Relaxed surfaces of GaSc2Fe3O9 (P-3c1)

Miller indices refer to the conventional cell with roughly a = 5.6 Å, c = 11.8 Å. A slab's termination, or an adsorbate's site, needn't be the most stable one. Unless it was free, the lattice is the bulk crystal's, which may come from another functional.

A (11-20) slab (24 Fe, 8 Ga, 72 O and 16 Sc atoms), relaxed in r2SCAN+U:
120
Lattice="9.8024 0 0 0.0015 11.7301 0 0 0 25.4807" pbc="T T F"
O 1.44 1.124 7.538
O 5.025 1.064 7.528
O 8.363 4.741 7.538
O 4.778 4.801 7.528
O 8.251 0.992 7.698
Fe 4.902 2.933 7.654
Fe 8.235 2.862 7.721
Fe 1.568 3.003 7.721
O 1.552 4.873 7.698
O 0.001 8.798 8.172
O 3.266 8.218 8.352
O 6.539 9.377 8.352
Ga 0.041 0.219 8.641
Sc 3.242 0.429 8.599
O 3.248 2.674 8.636
O 6.556 3.191 8.636
Sc 6.561 5.436 8.599
Ga 9.762 5.646 8.641
Sc 3.269 6.079 8.553
Sc 6.535 11.516 8.553
O 0 2.933 8.765
Fe 1.581 8.783 9.115
Fe 8.224 8.812 9.115
O 8.164 6.726 9.181
Fe 4.902 8.798 9.185
O 1.641 10.869 9.181
O 5.149 6.755 9.425
O 4.656 10.84 9.425
O 1.41 6.719 9.498
O 8.394 10.876 9.498
O 6.377 0.937 10.299
O 3.427 4.928 10.299
O 0.193 0.989 10.448
O 9.61 4.876 10.448
Fe 6.511 2.899 10.523
Fe 3.293 2.966 10.523
O 3.248 0.983 10.597
Fe 0 2.933 10.607
O 6.556 4.882 10.597
O 8.177 8.488 11.115
O 4.902 8.798 11.098
O 1.628 9.107 11.115
Ga 4.929 5.9 11.311
Sc 8.167 6.187 11.319
Sc 1.638 11.408 11.319
Ga 4.875 11.695 11.311
Sc 8.184 0.234 11.354
Sc 1.619 5.631 11.354
O 8.131 2.577 11.496
O 4.902 2.933 11.468
O 1.673 3.288 11.496
O 3.288 6.793 12.038
O 6.516 10.802 12.038
Fe 0.001 8.798 12.137
Fe 3.285 8.776 12.077
Fe 6.52 8.819 12.077
O 0.137 6.822 12.333
O 6.39 6.836 12.321
O 3.415 10.759 12.321
O 9.668 10.773 12.333
O 5.037 0.957 13.148
O 4.766 4.908 13.148
O 1.488 0.971 13.16
O 8.315 4.894 13.16
Fe 4.902 2.933 13.344
O 8.189 0.928 13.442
Fe 8.186 2.911 13.405
Fe 1.618 2.954 13.405
O 1.614 4.937 13.442
O 3.23 8.442 13.985
O 0.001 8.798 14.013
O 6.575 9.153 13.985
Sc 3.284 6.099 14.127
Sc 6.521 11.496 14.127
Ga 0.028 0.035 14.17
Sc 3.265 0.322 14.162
Sc 6.538 5.543 14.162
Ga 9.776 5.83 14.17
O 3.275 2.623 14.366
O 0 2.933 14.383
O 6.528 3.242 14.366
O 8.15 6.848 14.884
Fe 4.902 8.798 14.874
O 1.655 10.747 14.884
O 5.095 6.854 15.033
Fe 1.61 8.764 14.958
Fe 8.195 8.831 14.958
O 4.71 10.741 15.033
O 1.476 6.802 15.181
O 8.329 10.793 15.181
O 6.311 0.854 15.983
O 3.492 5.011 15.983
O 0.247 0.89 16.055
O 9.556 4.975 16.055
O 3.262 0.861 16.299
Fe 0 2.933 16.296
O 6.541 5.004 16.299
Fe 3.322 2.948 16.366
Fe 6.482 2.918 16.366
O 4.902 8.798 16.716
Ga 4.943 6.084 16.839
O 8.15 8.539 16.845
O 1.655 9.056 16.845
Ga 4.862 11.511 16.839
Sc 8.17 0.214 16.928
Sc 1.633 5.651 16.928
Sc 8.144 6.294 16.882
Sc 1.66 11.301 16.882
O 8.166 2.353 17.129
O 1.637 3.512 17.129
O 4.902 2.933 17.309
O 3.351 6.857 17.783
Fe 3.334 8.727 17.76
Fe 0.001 8.798 17.827
Fe 6.47 8.868 17.76
O 6.454 10.738 17.783
O 6.342 6.989 17.943
O 3.463 10.606 17.943
O 0.125 6.929 17.953
O 9.68 10.666 17.953

A (10-10) slab (24 Fe, 8 Ga, 72 O and 16 Sc atoms), relaxed in r2SCAN+U with the first 60 atoms held:
120
Lattice="5.6699 0 0 0 11.7301 0 0 0 33.1724" pbc="T T F"
O 3.862 0.95 12.351
O 1.808 6.815 12.351
Fe 3.82 2.931 12.504
O 5.661 2.931 12.504
Ga 0 5.864 12.504
O 0.009 8.796 12.504
Fe 1.85 8.796 12.504
Ga 0 11.729 12.504
O 3.862 4.913 12.657
O 1.808 10.778 12.657
O 1.038 4.91 13.99
O 4.632 10.775 13.99
Sc 2.835 0.255 14.138
O 0.77 0.95 14.143
O 2.827 2.611 14.139
Fe 0.954 2.929 14.119
Sc 2.835 6.12 14.138
O 4.9 6.815 14.143
O 2.843 8.476 14.139
Fe 4.716 8.794 14.119
Fe 3.789 2.933 15.791
O 5.662 3.251 15.77
O 3.605 4.912 15.767
Sc 0 5.607 15.772
Fe 1.881 8.798 15.791
O 0.008 9.116 15.77
O 2.065 10.777 15.767
Sc 0 11.472 15.772
O 3.873 0.952 15.92
O 1.797 6.817 15.92
O 1.027 0.949 17.252
O 4.643 6.814 17.252
Fe 0.985 2.931 17.405
O 2.826 2.931 17.405
Ga 2.835 5.863 17.405
O 2.844 8.796 17.405
Fe 4.685 8.796 17.405
Ga 2.835 11.728 17.405
O 1.027 4.912 17.558
O 4.643 10.777 17.558
O 3.873 4.909 18.891
O 1.797 10.774 18.891
Sc 0 0.255 19.039
O 3.605 0.95 19.044
O 5.662 2.61 19.041
Fe 3.789 2.929 19.02
Sc 0 6.12 19.039
O 2.065 6.815 19.044
O 0.008 8.475 19.041
Fe 1.881 8.794 19.02
Fe 0.954 2.932 20.692
O 2.827 3.25 20.672
O 0.77 4.911 20.668
Sc 2.835 5.606 20.673
Fe 4.716 8.797 20.692
O 2.843 9.115 20.672
O 4.9 10.776 20.668
Sc 2.835 11.471 20.673
O 1.038 0.952 20.821
O 4.632 6.817 20.821
O 1.341 0.981 7.483
O 3.216 2.96 7.48
O 4.329 6.846 7.483
O 2.454 8.825 7.48
Fe 1.419 2.943 7.591
Fe 4.251 8.808 7.591
O 1.278 4.902 7.699
O 4.392 10.767 7.699
Ga 2.826 0 7.973
Ga 2.844 5.865 7.973
O 0.159 2.626 9.114
Fe 3.94 2.95 9.147
O 5.511 8.491 9.114
Fe 1.73 8.815 9.147
Sc 0.029 0.28 9.194
O 3.937 4.921 9.225
Sc 5.641 6.145 9.194
O 1.733 10.786 9.225
O 3.69 0.985 9.376
O 1.98 6.851 9.376
O 2.856 3.241 10.848
O 2.814 9.106 10.848
Fe 0.98 2.929 10.865
O 0.765 4.903 10.859
Fe 4.69 8.794 10.865
O 4.905 10.768 10.859
O 1.008 0.957 11.013
Sc 2.817 5.584 10.962
O 4.662 6.822 11.013
Sc 2.853 11.449 10.962
O 3.869 0.956 22.141
O 1.801 6.821 22.141
Ga 0.002 0.009 22.239
Ga 5.668 5.874 22.239
O 0.034 2.915 22.344
Fe 3.853 2.928 22.312
Fe 1.817 8.793 22.312
O 5.636 8.78 22.344
O 3.877 4.913 22.444
O 1.793 10.778 22.444
O 1.084 4.914 23.702
O 4.586 10.779 23.702
O 0.82 0.934 23.941
O 4.85 6.799 23.941
Sc 2.838 0.251 24.006
O 2.907 2.586 23.979
Fe 1.04 2.92 23.973
Sc 2.832 6.116 24.006
O 2.763 8.451 23.979
Fe 4.63 8.785 23.973
Sc 0.037 5.524 25.313
Sc 5.633 11.389 25.313
Fe 4.07 2.927 25.534
O 3.734 4.817 25.49
Fe 1.6 8.792 25.534
O 1.936 10.682 25.49
O 0.227 3.359 25.611
O 5.443 9.224 25.611
O 4.138 1.017 25.678
O 1.531 6.882 25.678

A (11-22) slab (36 Fe, 12 Ga, 108 O and 24 Sc atoms), relaxed in r2SCAN+U:
180
Lattice="9.8024 0 0 0.0015 13.0285 0 0 0 30.2308" pbc="T T F"
O 4.927 6.578 7.342
O 5.857 3.925 7.603
O 8.431 5.473 7.62
O 1.177 3.568 7.716
O 1.616 7.349 7.676
O 6.323 0.731 7.796
Fe 6.42 5.609 7.914
Fe 3.356 6.67 8.207
Fe 9.777 6.659 8.263
O 0.091 10.675 8.331
Ga 9.396 3.946 8.398
O 3.249 10.543 8.366
O 6.248 10.693 8.39
Sc 1.609 9.265 8.73
Sc 6.324 2.437 8.75
Sc 2.767 3.078 8.809
O 2.774 1.105 9.041
Ga 4.939 9.49 8.982
Fe 3.158 12.308 8.988
O 6.519 8.267 9.114
Sc 7.992 9.716 9.051
Fe 6.352 12.503 9.086
Fe 9.756 12.308 9.237
O 3.5 8.203 9.323
O 9.482 8.166 9.278
O 3.211 5.248 9.546
O 8.127 3.275 9.565
O 0.06 5.369 9.756
O 6.465 5.605 9.948
O 8.063 11.707 9.943
O 9.617 0.955 10.031
O 4.75 3.006 10.066
O 4.661 12.172 10.084
O 1.646 12.128 10.22
O 6.522 1.043 10.43
O 1.677 3.221 10.431
Fe 4.812 4.969 10.705
Fe 8.148 5.108 10.732
Fe 1.672 5.102 10.809
O 1.463 9.379 10.808
O 5.036 9.481 10.937
Sc 1.588 1.296 11.104
Sc 6.479 7.825 11.088
O 8.115 9.318 11.108
Sc 8.24 1.752 11.347
Ga 9.757 8.156 11.339
Ga 5.032 1.684 11.514
O 1.594 6.907 11.532
Sc 3.266 8.34 11.459
O 4.699 6.745 11.708
O 8.297 6.769 11.705
Fe 4.842 11.27 11.705
Fe 1.599 11.145 11.807
Fe 8.143 11.193 11.767
O 8.18 3.956 12.24
O 3.305 2.021 12.345
O 4.936 4.202 12.427
O 3.244 10.452 12.505
O 8.335 12.982 12.542
O 0.171 1.997 12.601
O 9.771 10.7 12.607
O 4.781 12.998 12.597
O 1.662 4.587 12.713
O 6.499 11.051 12.744
O 6.453 2.033 12.787
O 1.629 12.861 12.752
Fe 3.318 3.814 13.341
O 0.131 8.144 13.328
O 6.341 8.138 13.312
Fe 0 3.812 13.368
Fe 6.562 3.869 13.383
O 3.253 8.029 13.574
Sc 1.608 6.601 13.728
Sc 6.553 0.111 13.774
Ga 0.007 0.364 13.849
Ga 4.9 6.851 13.82
Sc 8.151 7.101 13.948
Sc 3.264 0.581 13.965
O 6.542 5.673 14.112
O 9.603 5.563 14.305
Fe 3.281 9.885 14.318
Fe 6.483 9.89 14.251
Fe 9.776 9.918 14.277
O 3.468 5.547 14.353
O 3.283 2.727 14.908
O 8.181 0.88 14.962
O 0.004 3.024 15.049
O 8.133 9.157 14.983
O 3.415 11.72 15.046
O 9.657 11.727 15.036
O 1.487 0.767 15.188
O 5.047 0.761 15.198
O 4.897 9.463 15.185
O 6.571 3.33 15.251
O 1.619 9.76 15.326
O 6.522 11.608 15.272
Fe 1.62 2.602 15.917
O 1.433 6.94 15.881
O 5.1 6.925 15.929
Fe 4.928 2.57 15.958
Fe 8.221 2.597 15.984
O 8.162 6.814 16.122
Sc 6.553 5.387 16.287
Sc 1.638 11.907 16.27
Ga 0.001 5.637 16.415
Ga 4.894 12.124 16.386
Sc 3.293 5.887 16.507
Sc 8.151 12.376 16.461
O 1.648 4.458 16.66
O 4.77 4.343 16.906
O 8.362 4.35 16.922
Fe 8.142 8.618 16.852
Fe 1.583 8.674 16.894
Fe 4.901 8.676 16.867
O 8.251 10.455 17.446
O 8.204 1.437 17.49
O 3.239 7.901 17.521
O 3.274 12.655 17.482
O 4.932 1.787 17.627
O 4.731 10.491 17.633
O 0.122 12.518 17.637
O 1.658 2.036 17.729
O 6.37 12.534 17.692
O 9.768 8.285 17.807
O 1.596 10.467 17.889
O 6.523 8.531 17.994
Fe 3.303 1.342 18.427
Fe 0.059 1.218 18.53
Fe 6.561 1.295 18.467
O 0.202 5.742 18.526
O 6.407 5.719 18.528
O 3.307 5.581 18.702
Ga 9.671 10.804 18.72
Sc 1.636 4.148 18.776
Ga 4.947 4.332 18.895
Sc 6.464 10.736 18.888
O 6.589 3.17 19.126
Sc 8.224 4.662 19.147
Sc 3.312 11.191 19.132
O 9.667 3.007 19.297
O 3.439 3.109 19.426
Fe 3.229 7.385 19.425
Fe 6.555 7.38 19.503
Fe 0.089 7.518 19.53
O 3.224 9.266 19.803
O 8.182 11.444 19.804
O 3.255 0.361 20.015
O 0.24 0.315 20.15
O 0.151 9.481 20.167
O 5.086 11.532 20.203
O 6.641 0.781 20.291
O 8.238 6.882 20.286
O 4.841 7.119 20.478
O 1.69 7.239 20.688
O 6.576 9.212 20.669
O 1.401 4.285 20.911
Fe 4.948 0.18 20.998
O 5.222 4.322 20.956
O 8.185 4.22 21.12
Fe 8.354 13.013 21.148
Fe 1.743 0.179 21.246
Sc 6.711 2.772 21.183
O 2.128 11.382 21.189
Ga 9.765 2.998 21.252
Sc 2.133 9.409 21.424
Sc 3.292 3.223 21.504
Sc 8.379 10.051 21.483
O 8.456 1.795 21.843
Ga 5.307 8.543 21.836
O 4.811 1.813 21.903
O 1.652 1.945 21.867
Fe 1.546 5.818 22.028
Fe 4.928 5.829 21.971
Fe 8.284 6.878 22.321
O 8.382 11.757 22.438
O 3.724 8.921 22.518
O 3.286 5.138 22.558
O 6.273 7.016 22.613
O 8.85 8.563 22.63
O 9.776 5.908 22.892

A (0001) slab (12 Fe, 4 Ga, 36 O and 8 Sc atoms), relaxed in r2SCAN+U with the first 24 atoms held:
60
Lattice="5.6699 0 0 0 9.8024 0 0 0 24.9715" pbc="T T F"
Sc 2.835 1.634 10.446
Sc 0 6.535 10.446
Ga 0 0.001 10.703
Ga 2.835 4.902 10.703
Sc 0 3.269 10.959
Sc 2.835 8.17 10.959
O 3.862 0.154 11.654
O 1.038 1.486 11.656
O 3.605 3.263 11.654
O 1.027 5.055 11.654
O 3.873 6.388 11.656
O 0.77 8.165 11.654
O 5.662 3.267 13.315
O 2.827 8.168 13.315
Fe 3.82 0.001 13.635
O 5.661 0.001 13.635
Fe 0.954 1.616 13.637
Fe 3.789 3.287 13.633
Fe 0.985 4.902 13.635
O 2.826 4.902 13.635
Fe 3.789 6.517 13.637
Fe 0.954 8.189 13.633
O 2.827 1.636 13.955
O 5.662 6.537 13.955
O 0.111 3.37 7.204
O 2.945 4.816 7.194
O 2.946 8.271 7.204
O 0.11 9.717 7.194
O 2.806 1.642 7.548
O 5.641 6.543 7.548
Fe 1.907 3.33 7.738
Fe 4.738 4.858 7.74
Fe 4.742 8.231 7.738
Fe 1.903 9.759 7.74
Fe 4.853 1.646 7.758
Fe 2.018 6.547 7.758
O 1.856 3.412 9.635
O 4.641 4.79 9.636
O 4.691 8.313 9.635
O 1.806 9.691 9.636
O 4.854 1.601 9.691
O 2.019 6.502 9.691
O 0.757 1.738 15.538
O 3.902 3.388 15.492
O 3.592 6.639 15.538
O 1.067 8.289 15.492
O 1.027 4.77 15.554
O 3.862 9.672 15.554
Sc 2.833 1.72 16.431
Sc 5.668 6.621 16.431
Ga 0.017 0.308 16.756
Sc 5.501 3.395 16.788
Ga 2.852 5.209 16.756
Sc 2.666 8.296 16.788
O 1.934 3.583 17.298
O 4.769 8.484 17.298
O 1.778 0.223 17.423
O 4.613 5.124 17.423
O 4.607 1.693 17.47
O 1.772 6.595 17.47
